Relaxed structures from a DFT study of Si on Hf's site in free-standing monolayer 1T-HfS2

They can include metastable forms and reference structures, such as a clean host or a free molecule. Learned potentials proposed many of the starting structures, and made any amorphous part.

A slab (Hf35S72Si, charge +1, net moment 1 μB), relaxed in r2SCAN+rVV10:
108
Lattice="21.7999 0 0 -10.8999 18.8793 0 0 0 19" pbc="T T F"
S 7.262 4.19 8.046
S 10.901 4.189 8.044
S 14.541 4.191 8.046
S 9.081 7.343 8.043
S 12.722 7.343 8.043
S 10.902 10.496 8.045
S 1.666 0.96 8.146
S 5.423 1.035 8.054
S 9.076 1.035 8.061
S 12.726 1.036 8.06
S 16.382 1.036 8.054
S 0.001 4.196 8.068
S 3.61 4.174 8.052
S 18.193 4.174 8.052
S -1.808 7.338 8.077
S 1.811 7.337 8.077
S 5.437 7.339 8.058
S 16.366 7.34 8.058
S -3.626 10.492 8.078
S 0.002 10.488 8.084
S 3.629 10.491 8.076
S 7.263 10.501 8.057
S 14.541 10.502 8.059
S -5.448 13.642 8.08
S -1.815 13.635 8.086
S 1.818 13.635 8.084
S 5.452 13.643 8.077
S 9.09 13.667 8.053
S 12.714 13.667 8.053
S -7.262 16.778 8.069
S -3.638 16.777 8.081
S 0.001 16.774 8.08
S 3.642 16.777 8.079
S 7.268 16.781 8.071
S 10.902 16.957 8.149
S 20.14 0.959 8.151
Hf 3.606 0 9.498
Hf 7.256 -0.001 9.505
Hf 10.901 -0.001 9.502
Hf 14.547 -0.001 9.501
Hf 18.197 0 9.504
Hf -1.803 3.125 9.502
Hf 1.802 3.119 9.5
Hf 5.436 3.138 9.482
Hf 9.08 3.144 9.482
Hf 12.722 3.145 9.481
Hf 16.365 3.137 9.482
Hf -3.627 6.283 9.499
Hf 0.003 6.276 9.517
Hf 3.628 6.28 9.499
Hf 7.264 6.289 9.48
Hf 10.901 6.292 9.475
Hf 14.537 6.289 9.48
Hf -5.449 9.439 9.5
Hf -1.813 9.435 9.518
Hf 1.817 9.434 9.518
Hf 5.451 9.439 9.499
Hf 9.086 9.443 9.479
Hf 12.716 9.444 9.48
Hf -7.271 12.595 9.502
Hf -3.635 12.589 9.521
Hf 0.002 12.585 9.524
Hf 3.639 12.589 9.518
Hf 7.275 12.596 9.498
Hf 10.9 12.602 9.481
Hf -5.462 15.741 9.521
Hf -1.82 15.733 9.522
Hf 1.823 15.733 9.52
Hf 5.466 15.741 9.519
Hf -9.095 15.754 9.501
Hf 9.099 15.76 9.505
Si -10.898 18.877 9.502
S 0 1.92 10.853
S 3.635 2.097 10.932
S 7.261 2.102 10.924
S 10.901 2.104 10.924
S 14.541 2.101 10.923
S 18.165 2.1 10.933
S -1.811 5.212 10.948
S 1.813 5.212 10.946
S 5.451 5.236 10.922
S 9.084 5.244 10.915
S 12.717 5.244 10.915
S 16.35 5.237 10.921
S -3.638 8.376 10.941
S 3.64 8.377 10.94
S 7.274 8.387 10.921
S 10.9 8.39 10.915
S 14.528 8.386 10.921
S -5.463 11.538 10.943
S 5.466 11.538 10.94
S 9.091 11.54 10.921
S 12.711 11.539 10.922
S -7.291 14.703 10.95
S 7.293 14.702 10.948
S 10.902 14.68 10.933
S -5.48 17.841 10.95
S -1.824 17.841 10.945
S 1.827 17.841 10.943
S 5.48 17.841 10.949
S -9.236 17.918 10.854
S 9.236 17.918 10.858
S 0.002 8.382 10.953
S -1.819 11.534 10.956
S 1.822 11.534 10.955
S -3.638 14.686 10.957
S 0.002 14.687 10.957
S 3.641 14.686 10.954

A slab (Hf35S72Si, charge +2), relaxed in HSE06:
108
Lattice="21.8967 0 0 -10.9484 18.9631 0 0 0 19" pbc="T T F"
S 19.776 1.274 7.761
S 16.273 1.128 8.034
S 11.247 16.689 8.001
S 7.355 16.83 7.994
S 0.104 4.222 8.134
S 18.122 4.34 8.072
S 1.829 7.384 8.135
S 5.504 7.366 8.147
S 3.663 10.537 8.116
S 7.338 10.518 8.136
S 1.807 13.71 8.138
S 5.496 13.692 8.073
S 9.223 13.664 8.099
S 3.618 16.887 8.101
S -10.273 18.725 8.143
S 9.089 1.052 8.234
S 12.72 1.074 8.198
S 3.601 4.177 8.219
S 7.257 4.178 8.238
S 10.905 4.215 8.244
S 14.525 4.258 8.196
S -1.878 7.411 8.159
S 9.121 7.354 8.228
S 10.98 10.516 8.246
S -0.027 10.55 8.169
S -1.85 13.693 8.241
S -0.027 16.866 8.206
S 5.377 0.96 8.314
S 12.753 7.382 8.266
S 16.383 7.404 8.256
S -3.68 10.542 8.26
S 14.596 10.531 8.308
S -5.478 13.66 8.311
S 12.838 13.659 8.301
S -3.669 16.828 8.281
S -7.269 16.826 8.38
Hf 18.25 0.121 9.216
Hf 19.96 3.135 9.265
Hf 9.102 15.747 9.441
Hf 16.373 3.182 9.546
Hf -0.084 6.396 9.525
Hf 3.693 6.417 9.547
Hf 1.827 9.512 9.543
Hf 7.296 12.639 9.508
Hf 3.663 12.671 9.519
Hf 5.478 15.856 9.455
Hf 14.614 0.01 9.587
Hf -1.83 9.502 9.639
Hf 5.488 9.517 9.563
Hf 9.126 9.466 9.644
Hf 0.027 12.649 9.612
Hf 1.843 15.811 9.58
Hf 10.981 -0.001 9.656
Hf 5.46 3.149 9.675
Hf 9.113 3.163 9.688
Hf 12.751 3.158 9.656
Hf 7.303 6.314 9.656
Hf 10.94 6.31 9.689
Hf 14.578 6.318 9.69
Hf 18.224 6.311 9.664
Hf 12.766 9.449 9.729
Hf 16.427 9.442 9.729
Hf -3.611 12.607 9.72
Hf 10.955 12.591 9.682
Hf -5.396 15.696 9.732
Hf -1.785 15.788 9.674
Hf -3.575 18.955 9.668
Hf 1.818 3.461 9.76
Hf 14.633 12.55 9.784
Hf 12.859 15.633 9.787
Hf -7.124 18.782 9.878
Si -10.812 18.889 10.21
S -0.01 1.967 10.796
S 18.292 2.076 10.836
S 9.241 17.991 10.757
S -1.809 5.183 10.92
S 3.721 14.773 10.948
S 7.345 14.814 10.902
S 5.582 17.952 10.855
S 3.492 2.055 10.991
S 14.621 2.101 11.031
S 5.419 5.275 11.05
S 0.029 8.417 11.011
S 7.261 8.444 11.044
S 3.654 8.452 10.999
S 1.877 11.595 10.995
S 5.498 11.629 10.969
S 9.073 11.614 11.036
S 10.874 14.774 11.032
S 1.853 17.9 11.04
S 7.255 2.093 11.106
S 10.932 2.096 11.099
S 16.423 5.222 11.068
S 9.083 5.263 11.111
S 12.752 5.251 11.114
S 1.802 5.395 11.1
S -3.615 8.413 11.105
S 10.906 8.422 11.122
S -1.764 11.574 11.099
S 0.058 14.744 11.06
S -1.82 17.904 11.109
S 14.59 8.404 11.154
S -5.435 11.561 11.182
S 12.743 11.572 11.164
S -7.251 14.707 11.219
S -3.592 14.728 11.162
S -9.217 17.892 11.234
S -5.417 17.856 11.239

A slab (Hf35S72Si, charge +1, net moment 1 μB), relaxed in HSE06:
108
Lattice="21.8967 0 0 -10.9484 18.9631 0 0 0 19" pbc="T T F"
S 19.919 1.096 7.802
S 16.32 1.068 8.043
S 0.104 4.234 8.038
S 18.149 4.293 7.984
S 14.545 4.236 8.142
S -1.838 7.401 8.116
S 1.857 7.382 8.14
S 7.332 16.774 8.081
S 12.737 1.053 8.197
S 3.705 4.187 8.159
S 7.294 4.2 8.246
S 10.925 4.215 8.22
S 5.494 7.367 8.185
S 9.122 7.37 8.221
S 12.755 7.383 8.207
S 16.4 7.398 8.167
S 3.663 10.539 8.17
S 7.314 10.534 8.187
S 10.953 10.535 8.221
S 14.589 10.549 8.221
S -3.663 10.555 8.198
S -0.006 10.552 8.167
S -5.487 13.717 8.25
S -1.839 13.711 8.222
S 1.816 13.705 8.184
S 5.484 13.688 8.164
S 9.162 13.693 8.177
S 12.779 13.706 8.236
S -0.021 16.862 8.224
S 3.631 16.854 8.16
S 5.415 1.029 8.295
S 9.089 1.05 8.252
S -7.312 16.902 8.307
S -3.672 16.868 8.267
S 11.02 17.02 8.33
S 1.56 0.905 8.487
Hf 20.005 3.099 9.16
Hf 18.296 0.063 9.271
Hf 16.409 3.16 9.492
Hf -0.04 6.321 9.507
Hf 14.623 -0.002 9.6
Hf 12.775 3.156 9.623
Hf 1.905 3.289 9.555
Hf 14.601 6.318 9.608
Hf 18.253 6.303 9.563
Hf 3.671 6.379 9.593
Hf -1.826 9.484 9.596
Hf 1.815 9.489 9.575
Hf 5.48 9.502 9.611
Hf 9.129 9.476 9.648
Hf 16.428 9.463 9.631
Hf 0.006 12.646 9.627
Hf 7.288 12.642 9.598
Hf 3.65 12.657 9.596
Hf 1.829 15.807 9.627
Hf 5.475 15.839 9.568
Hf 9.099 15.765 9.593
Hf 10.967 0.001 9.658
Hf 5.505 3.166 9.709
Hf 9.137 3.165 9.679
Hf 7.313 6.324 9.662
Hf 10.958 6.318 9.657
Hf 12.774 9.47 9.656
Hf -3.641 12.637 9.658
Hf 10.945 12.621 9.67
Hf 14.613 12.609 9.678
Hf 12.799 15.726 9.696
Hf -5.467 15.789 9.697
Hf -1.819 15.8 9.674
Hf -3.624 18.959 9.704
Hf -7.249 18.957 9.792
Si 11.114 18.596 9.884
S 0.003 1.816 10.605
S 18.339 2.103 10.791
S -1.81 5.127 10.846
S 5.577 17.966 10.917
S 9.228 18.028 10.869
S 14.651 2.119 11.004
S 16.45 5.227 10.983
S 1.782 5.255 11.009
S -3.632 8.392 11.023
S 0.002 8.389 10.991
S 3.636 8.427 11.035
S 1.837 11.577 11.032
S 5.479 11.602 11.041
S 3.68 14.761 11.027
S 7.308 14.785 11.031
S 7.3 2.111 11.128
S 10.967 2.11 11.089
S 3.607 2.166 11.093
S 5.446 5.297 11.075
S 9.123 5.276 11.1
S 12.79 5.263 11.063
S 7.284 8.442 11.069
S 10.945 8.429 11.088
S 14.609 8.41 11.066
S -5.466 11.573 11.089
S -1.811 11.568 11.059
S 9.101 11.598 11.067
S 12.77 11.581 11.096
S -7.3 14.738 11.135
S -3.643 14.74 11.111
S 0.019 14.741 11.075
S 10.915 14.743 11.076
S -1.822 17.908 11.114
S 1.851 17.913 11.059
S -9.216 17.881 11.198
S -5.486 17.901 11.181

A slab (Hf35S72Si), relaxed in HSE06:
108
Lattice="21.8967 0 0 -10.9484 18.9631 0 0 0 19" pbc="T T F"
S 16.453 1.038 8.047
S 7.293 4.211 8.05
S 10.946 4.208 8.044
S 14.601 4.21 8.038
S 18.274 4.192 8.041
S 9.118 7.378 8.047
S 12.775 7.378 8.04
S 10.946 10.543 8.048
S 5.444 1.041 8.057
S 9.114 1.04 8.066
S 12.78 1.039 8.062
S 20.237 0.957 8.148
S 0.002 4.218 8.062
S 3.625 4.193 8.052
S -1.816 7.374 8.074
S 1.82 7.374 8.08
S 5.46 7.375 8.064
S 16.437 7.375 8.051
S -3.642 10.542 8.08
S 0.002 10.538 8.092
S 3.644 10.541 8.089
S 7.292 10.55 8.066
S 14.603 10.552 8.058
S -5.473 13.705 8.085
S -1.823 13.697 8.096
S 1.825 13.696 8.098
S 5.473 13.703 8.089
S 9.128 13.729 8.057
S 12.767 13.73 8.055
S 0 16.848 8.091
S 3.655 16.85 8.087
S -7.295 16.854 8.074
S -3.655 16.852 8.089
S 7.295 16.851 8.071
S 1.662 0.958 8.152
S 10.948 17.043 8.154
Si 0 -0.001 9.491
Hf 3.616 0 9.499
Hf 7.285 0.001 9.505
Hf 10.948 0 9.505
Hf 14.611 0.001 9.499
Hf 18.28 0 9.491
Hf -1.808 3.132 9.486
Hf 1.807 3.133 9.492
Hf 5.458 3.152 9.48
Hf 9.118 3.16 9.481
Hf 12.778 3.159 9.475
Hf 16.438 3.152 9.466
Hf -3.643 6.309 9.485
Hf 0 6.303 9.51
Hf 3.643 6.309 9.498
Hf 7.295 6.317 9.481
Hf 10.948 6.321 9.47
Hf 14.601 6.318 9.468
Hf -5.474 9.482 9.492
Hf -1.823 9.477 9.516
Hf 1.823 9.477 9.523
Hf 5.474 9.482 9.505
Hf 9.125 9.486 9.481
Hf 12.771 9.487 9.475
Hf -3.653 12.646 9.522
Hf 0 12.642 9.533
Hf 3.653 12.646 9.529
Hf -7.306 12.654 9.499
Hf 7.306 12.654 9.504
Hf 10.948 12.661 9.48
Hf -9.14 15.831 9.499
Hf -5.49 15.812 9.523
Hf -1.83 15.804 9.529
Hf 1.829 15.804 9.529
Hf 5.489 15.812 9.523
Hf 9.138 15.831 9.5
S -0.002 1.918 10.831
S -9.29 18.006 10.839
S 9.287 18.007 10.836
S 3.649 2.11 10.923
S 7.291 2.113 10.919
S 10.95 2.117 10.917
S 14.608 2.114 10.909
S 18.245 2.111 10.913
S -1.821 5.233 10.93
S 1.817 5.233 10.937
S 5.473 5.26 10.916
S 9.125 5.269 10.91
S 12.775 5.269 10.903
S 16.424 5.259 10.903
S -3.657 8.411 10.928
S -0.002 8.418 10.947
S 3.654 8.412 10.939
S 7.306 8.424 10.919
S 10.95 8.427 10.908
S 14.593 8.423 10.908
S -5.491 11.588 10.935
S 5.491 11.59 10.944
S 9.132 11.592 10.918
S 12.766 11.591 10.914
S 10.948 14.746 10.926
S -7.327 14.77 10.944
S 7.326 14.772 10.946
S -5.509 17.922 10.947
S -1.834 17.923 10.944
S 1.836 17.925 10.941
S 5.508 17.925 10.942
S -1.831 11.583 10.955
S 1.828 11.584 10.959
S -3.658 14.752 10.956
S 0 14.754 10.962
S 3.657 14.754 10.958

A slab (Hf35S72Si), relaxed in HSE06:
108
Lattice="21.8967 0 0 -10.9484 18.9631 0 0 0 19" pbc="T T F"
S 9.118 1.059 7.849
S 12.778 1.059 7.848
S 1.831 0.989 7.888
S 20.067 0.989 7.886
S 0 4.173 7.94
S 3.629 4.173 7.908
S 7.28 4.224 7.888
S 10.948 4.242 7.865
S 14.617 4.224 7.886
S 18.268 4.173 7.906
S -1.83 7.346 7.913
S 1.831 7.346 7.913
S 5.462 7.372 7.917
S 9.119 7.419 7.921
S 12.777 7.419 7.92
S 16.435 7.373 7.916
S -3.658 10.526 7.919
S 0 10.507 7.895
S 3.659 10.526 7.919
S -1.837 13.671 7.892
S 1.837 13.671 7.891
S -3.684 16.825 7.909
S -0.001 16.836 7.852
S 3.684 16.825 7.907
S 5.41 1.011 7.968
S 16.486 1.011 7.965
S 7.309 10.577 7.967
S 10.948 10.629 8.009
S 14.588 10.577 7.967
S -5.501 13.711 7.977
S 5.501 13.71 7.975
S 9.146 13.857 8.149
S 12.751 13.857 8.15
S -7.362 16.846 8.129
S 7.363 16.846 8.127
S 10.949 17.174 8.432
Si 0 0.352 8.816
Hf 7.307 -0.002 9.289
Hf 5.49 3.129 9.336
Hf 16.406 3.129 9.333
Hf 9.129 3.164 9.287
Hf 12.767 3.164 9.286
Hf 0 6.305 9.326
Hf 7.305 6.324 9.337
Hf 10.948 6.34 9.321
Hf 14.592 6.324 9.335
Hf -1.824 9.472 9.337
Hf 1.824 9.472 9.337
Hf 0 12.634 9.313
Hf -1.817 15.797 9.305
Hf 1.817 15.797 9.304
Hf 0 18.957 9.272
Hf 3.641 18.961 9.287
Hf 1.864 3.164 9.357
Hf 20.033 3.164 9.356
Hf 3.671 6.322 9.354
Hf 18.226 6.322 9.352
Hf 5.486 9.498 9.368
Hf 9.132 9.514 9.393
Hf 12.765 9.514 9.392
Hf 16.411 9.498 9.368
Hf -3.651 12.632 9.359
Hf 3.651 12.632 9.358
Hf 7.324 12.678 9.433
Hf 14.573 12.678 9.434
Hf -5.449 15.791 9.436
Hf 5.449 15.79 9.433
Hf 10.948 12.726 9.503
Hf -7.282 18.89 9.605
Hf 7.281 18.89 9.603
Hf -9.063 15.925 9.801
Hf 9.063 15.926 9.8
S 0 1.679 10.544
S 7.327 2.105 10.743
S 10.949 2.103 10.711
S 14.57 2.105 10.741
S 9.131 5.257 10.745
S 12.767 5.256 10.744
S 0 14.739 10.74
S -1.798 17.91 10.72
S 1.798 17.91 10.719
S 3.651 2.168 10.828
S 18.245 2.168 10.826
S -1.808 5.224 10.783
S 1.808 5.224 10.784
S 5.482 5.259 10.768
S 16.415 5.259 10.766
S -3.638 8.405 10.78
S 0 8.404 10.766
S 3.638 8.405 10.781
S 7.293 8.417 10.791
S 10.949 8.416 10.8
S 14.603 8.416 10.79
S -5.444 11.57 10.815
S -1.808 11.571 10.767
S 1.808 11.571 10.767
S 5.444 11.57 10.814
S -3.586 14.732 10.8
S 3.586 14.733 10.798
S 9.106 11.58 10.876
S 12.791 11.579 10.876
S -5.335 17.907 10.858
S 5.335 17.907 10.856
S -7.173 14.701 10.969
S 7.173 14.701 10.967
S 10.948 14.757 11.059
S -8.851 17.913 11.152
S 8.851 17.913 11.15

A slab (Hf35S72Si, charge -1, net moment 1 μB), relaxed in r2SCAN+rVV10:
108
Lattice="21.7999 0 0 -10.8999 18.8793 0 0 0 19" pbc="T T F"
S 5.435 1.04 8.043
S 16.365 1.041 8.04
S 3.618 4.186 8.042
S 7.266 4.195 8.039
S 10.9 4.193 8.042
S 14.535 4.196 8.04
S 18.182 4.188 8.043
S 9.081 7.344 8.042
S 12.721 7.345 8.044
S 10.901 10.49 8.041
S 9.085 13.653 8.042
S 12.718 13.653 8.045
S 1.694 0.977 8.141
S 9.078 1.038 8.057
S 12.721 1.038 8.056
S 20.109 0.978 8.142
S 0 4.209 8.057
S -1.809 7.343 8.08
S 1.807 7.342 8.078
S 5.438 7.344 8.055
S 16.362 7.345 8.059
S -3.626 10.493 8.082
S -0.001 10.49 8.088
S 3.626 10.493 8.077
S 7.26 10.498 8.056
S 14.541 10.499 8.061
S -5.446 13.642 8.083
S -1.817 13.635 8.089
S 1.815 13.635 8.086
S 5.446 13.643 8.076
S -7.254 16.774 8.059
S -3.638 16.774 8.081
S -0.001 16.773 8.078
S 3.637 16.775 8.076
S 7.256 16.775 8.054
S 10.901 16.924 8.141
Hf 3.593 -0.001 9.494
Hf 7.243 0.001 9.499
Hf 10.9 0 9.499
Hf 14.557 0.001 9.496
Hf 18.205 0.002 9.489
Hf -1.796 3.111 9.494
Hf 1.795 3.112 9.494
Hf 5.425 3.133 9.465
Hf 9.075 3.143 9.477
Hf 12.724 3.142 9.477
Hf 16.373 3.135 9.464
Hf -3.62 6.273 9.499
Hf 0.001 6.266 9.527
Hf 3.622 6.272 9.496
Hf 7.259 6.289 9.476
Hf 10.9 6.293 9.474
Hf 14.541 6.29 9.479
Hf -5.449 9.44 9.504
Hf -1.816 9.431 9.525
Hf 1.817 9.431 9.522
Hf 5.45 9.44 9.499
Hf 9.083 9.448 9.478
Hf 12.717 9.449 9.481
Hf -7.278 12.607 9.502
Hf -3.641 12.591 9.526
Hf 0.001 12.586 9.528
Hf 3.642 12.591 9.521
Hf 7.279 12.607 9.494
Hf 10.898 12.613 9.467
Hf -5.472 15.747 9.529
Hf -1.824 15.737 9.524
Hf 1.824 15.737 9.521
Hf 5.473 15.747 9.523
Hf -9.103 15.766 9.495
Hf 9.102 15.77 9.495
Si -10.897 18.876 9.488
S 0 1.953 10.841
S -9.209 17.903 10.843
S 9.207 17.904 10.84
S 3.643 2.104 10.931
S 7.26 2.106 10.917
S 10.901 2.107 10.921
S 14.541 2.105 10.916
S 18.157 2.102 10.93
S -1.815 5.224 10.949
S 1.817 5.224 10.948
S 5.453 5.236 10.916
S 9.083 5.245 10.913
S 12.717 5.244 10.913
S 16.348 5.234 10.918
S -3.64 8.379 10.944
S 3.641 8.38 10.94
S 7.274 8.387 10.921
S 10.899 8.391 10.914
S 14.526 8.386 10.925
S -5.463 11.537 10.945
S 5.464 11.538 10.939
S 9.092 11.541 10.917
S 12.707 11.54 10.92
S 7.284 14.696 10.946
S 10.899 14.674 10.932
S -1.822 17.843 10.942
S 1.824 17.843 10.94
S 5.469 17.84 10.946
S 0.001 8.387 10.958
S -1.819 11.536 10.96
S 1.822 11.536 10.957
S -7.284 14.696 10.952
S -3.636 14.687 10.961
S 0.002 14.689 10.958
S 3.638 14.686 10.955
S -5.468 17.841 10.95

A slab (Hf35S72Si, charge -1, net moment 1 μB), relaxed in HSE06:
108
Lattice="21.8967 0 0 -10.9484 18.9631 0 0 0 19" pbc="T T F"
S 7.292 4.212 8.041
S 10.947 4.207 8.032
S 14.603 4.209 8.033
S 9.116 7.378 8.035
S 12.777 7.377 8.028
S 10.946 10.541 8.035
S 5.454 1.042 8.056
S 9.117 1.037 8.061
S 12.779 1.036 8.059
S 16.442 1.04 8.053
S 0.001 4.226 8.076
S 3.629 4.204 8.058
S 18.269 4.202 8.051
S -1.811 7.375 8.092
S 1.814 7.375 8.098
S 5.456 7.378 8.066
S 16.441 7.377 8.053
S -3.636 10.542 8.086
S 0.002 10.537 8.106
S 3.639 10.542 8.097
S 7.286 10.549 8.064
S 14.608 10.55 8.053
S -5.468 13.707 8.089
S -1.821 13.695 8.104
S 1.824 13.694 8.108
S 5.467 13.705 8.097
S 9.121 13.719 8.055
S 12.772 13.72 8.051
S -3.655 16.847 8.092
S 0.001 16.843 8.091
S 3.655 16.845 8.095
S 7.288 16.849 8.075
S -7.289 16.851 8.073
S 1.693 0.978 8.167
S 20.204 0.977 8.166
S 10.947 17.007 8.165
Si 0 -0.001 9.508
Hf 3.601 -0.001 9.508
Hf 7.272 0 9.504
Hf 10.948 0 9.501
Hf 14.624 0 9.503
Hf 18.295 0 9.507
Hf -1.8 3.119 9.508
Hf 1.8 3.119 9.511
Hf 5.448 3.146 9.471
Hf 16.448 3.146 9.464
Hf 9.115 3.156 9.469
Hf 12.781 3.156 9.465
Hf -3.636 6.298 9.498
Hf 0 6.292 9.543
Hf 3.636 6.298 9.508
Hf 7.291 6.316 9.472
Hf 10.948 6.321 9.455
Hf 14.606 6.317 9.461
Hf -5.474 9.481 9.494
Hf -1.825 9.472 9.533
Hf 1.825 9.472 9.539
Hf 5.474 9.482 9.507
Hf 9.123 9.491 9.469
Hf 12.773 9.491 9.462
Hf -3.658 12.647 9.53
Hf 0 12.642 9.544
Hf 3.658 12.647 9.54
Hf -7.312 12.665 9.497
Hf 7.312 12.665 9.506
Hf 10.948 12.671 9.465
Hf -9.148 15.844 9.506
Hf -5.5 15.817 9.538
Hf -1.833 15.807 9.534
Hf 1.833 15.807 9.537
Hf 5.499 15.818 9.544
Hf 9.147 15.845 9.509
S -0.001 1.955 10.852
S 3.662 2.113 10.941
S 7.296 2.117 10.914
S 10.95 2.121 10.911
S 14.601 2.119 10.91
S 18.233 2.115 10.937
S 5.482 5.259 10.917
S 9.129 5.269 10.898
S 12.772 5.27 10.892
S 16.414 5.26 10.907
S -3.663 8.416 10.939
S 3.66 8.416 10.949
S 7.312 8.422 10.915
S 10.951 8.425 10.894
S 14.587 8.421 10.904
S -5.492 11.584 10.937
S 5.491 11.586 10.949
S 9.137 11.586 10.913
S 12.763 11.585 10.907
S 10.949 14.733 10.937
S -1.83 17.925 10.943
S 1.83 17.927 10.944
S -9.254 17.983 10.851
S 9.254 17.985 10.852
S -1.829 5.248 10.955
S 1.825 5.247 10.959
S -0.002 8.424 10.968
S -1.832 11.586 10.966
S 1.828 11.586 10.972
S -3.654 14.75 10.964
S -7.317 14.756 10.952
S -0.001 14.755 10.969
S 3.652 14.752 10.97
S 7.318 14.758 10.958
S -5.491 17.92 10.955
S 5.49 17.922 10.957

A slab (Hf35S72Si, charge -2), relaxed in r2SCAN+rVV10:
108
Lattice="21.7999 0 0 -10.8999 18.8793 0 0 0 19" pbc="T T F"
S 5.45 1.041 8.038
S 16.351 1.041 8.037
S 3.628 4.198 8.036
S 7.27 4.196 8.032
S 10.9 4.192 8.038
S 14.531 4.196 8.032
S 18.173 4.198 8.035
S 9.081 7.344 8.039
S 12.719 7.344 8.039
S 10.9 10.486 8.036
S 9.078 13.639 8.041
S 12.722 13.639 8.041
S 1.726 0.996 8.148
S 9.082 1.036 8.055
S 12.719 1.036 8.055
S 20.074 0.995 8.149
S 0 4.218 8.051
S -1.805 7.344 8.082
S 1.806 7.344 8.082
S 5.44 7.347 8.055
S 16.361 7.347 8.054
S -3.624 10.494 8.08
S 0 10.49 8.092
S 3.624 10.494 8.08
S 7.258 10.496 8.057
S 14.543 10.496 8.057
S -5.443 13.643 8.086
S -1.815 13.634 8.093
S 1.816 13.634 8.093
S 5.443 13.643 8.086
S -7.247 16.769 8.055
S -3.637 16.77 8.085
S 0 16.77 8.081
S 3.638 16.77 8.085
S 7.247 16.769 8.055
S 10.9 16.884 8.15
Hf 3.588 0 9.497
Hf 7.234 0 9.5
Hf 10.9 0 9.501
Hf 14.566 0 9.499
Hf 18.212 0.001 9.497
Hf -1.794 3.107 9.495
Hf 1.793 3.107 9.495
Hf 5.417 3.127 9.454
Hf 9.073 3.139 9.472
Hf 12.727 3.139 9.471
Hf 16.382 3.128 9.453
Hf -3.616 6.264 9.497
Hf 0 6.255 9.54
Hf 3.617 6.264 9.497
Hf 7.255 6.287 9.472
Hf 10.9 6.293 9.469
Hf 14.545 6.288 9.472
Hf -5.449 9.439 9.501
Hf -1.817 9.426 9.528
Hf 1.818 9.426 9.528
Hf 5.45 9.439 9.501
Hf 9.082 9.452 9.474
Hf 12.718 9.452 9.474
Hf -7.283 12.614 9.502
Hf -3.644 12.591 9.53
Hf 0 12.585 9.534
Hf 3.646 12.591 9.53
Hf 7.283 12.614 9.501
Hf 10.9 12.623 9.459
Hf -1.827 15.74 9.53
Hf 1.827 15.739 9.53
Hf -9.106 15.771 9.5
Hf -5.482 15.751 9.544
Hf 5.483 15.752 9.544
Hf 9.106 15.773 9.5
Si -10.899 18.877 9.497
S 0 1.992 10.842
S -9.174 17.884 10.846
S 9.175 17.884 10.845
S 3.652 2.109 10.94
S 7.262 2.108 10.915
S 10.9 2.109 10.921
S 14.539 2.108 10.914
S 18.148 2.109 10.94
S 5.457 5.234 10.914
S 9.084 5.244 10.909
S 12.717 5.244 10.909
S 16.344 5.234 10.914
S -3.642 8.381 10.944
S 3.643 8.381 10.944
S 7.276 8.384 10.922
S 10.9 8.389 10.911
S 14.525 8.384 10.922
S -5.461 11.533 10.947
S 5.462 11.532 10.947
S 9.095 11.536 10.918
S 12.706 11.535 10.918
S 10.9 14.662 10.944
S -1.819 17.843 10.946
S 1.82 17.843 10.946
S -1.822 5.238 10.957
S 1.822 5.238 10.956
S 0 8.391 10.965
S -1.819 11.535 10.964
S 1.82 11.535 10.964
S -7.274 14.683 10.961
S -3.632 14.683 10.968
S 0 14.687 10.964
S 3.633 14.683 10.968
S 7.275 14.682 10.961
S -5.453 17.838 10.959
S 5.453 17.838 10.959
